Relaxed crystal structures

YZnAl (Imma), relaxed in r2SCAN:
{"group": "Imma", "cell": {"a": 5.457, "b": 5.524, "c": 7.755}, "sites": [["Y", "4e", 0, 0.25, 0.6267], ["Al", "4a", 0, 0, 0], ["Zn", "4c", 0.25, 0.25, 0.25]]}

YZnGa (P63mc), relaxed in r2SCAN:
{"group": "P6_3mc", "cell": {"a": 4.38, "c": 7.206}, "sites": [["Y", "2a", 0, 0, 0.25], ["Zn", "2b", "1/3", "2/3", 0.0362], ["Ga", "2b", "1/3", "2/3", 0.4675]]}

ScZnGa (P63mc), relaxed in r2SCAN:
{"group": "P6_3mc", "cell": {"a": 4.253, "c": 6.653}, "sites": [["Sc", "2a", 0, 0, 0.25], ["Zn", "2b", "1/3", "2/3", 0.045], ["Ga", "2b", "1/3", "2/3", 0.463]]}

ZrZnAl (Imma), relaxed in r2SCAN:
{"group": "Imma", "cell": {"a": 5.199, "b": 5.307, "c": 7.404}, "sites": [["Zr", "4e", 0, 0.25, 0.6277], ["Al", "4a", 0, 0, 0], ["Zn", "4c", 0.25, 0.25, 0.25]]}

ScZnAl (P63mc), relaxed in r2SCAN:
{"group": "P6_3mc", "cell": {"a": 4.325, "c": 6.626}, "sites": [["Sc", "2a", 0, 0, 0.25], ["Zn", "2b", "1/3", "2/3", 0.0476], ["Al", "2b", "1/3", "2/3", 0.4745]]}

ScZnGa (Pnma), relaxed in r2SCAN:
{"group": "Pnma", "cell": {"a": 6.606, "b": 4.245, "c": 7.403}, "sites": [["Sc", "4c", 0.0015, 0.25, 0.7278], ["Zn", "4c", 0.2124, 0.25, 0.0827], ["Ga", "4c", 0.7693, 0.25, 0.0868]]}

ScZnGa (P-6m2), relaxed in r2SCAN:
{"group": "P-6m2", "cell": {"a": 4.254, "c": 13.299}, "sites": [["Sc", "1a", 0, 0, 0], ["Sc", "1b", 0, 0, 0.5], ["Sc", "2g", 0, 0, 0.2506], ["Zn", "2h", "1/3", "2/3", 0.1027], ["Ga", "2i", "2/3", "1/3", 0.145], ["Zn", "2i", "2/3", "1/3", 0.3539], ["Ga", "2h", "1/3", "2/3", 0.3936]]}
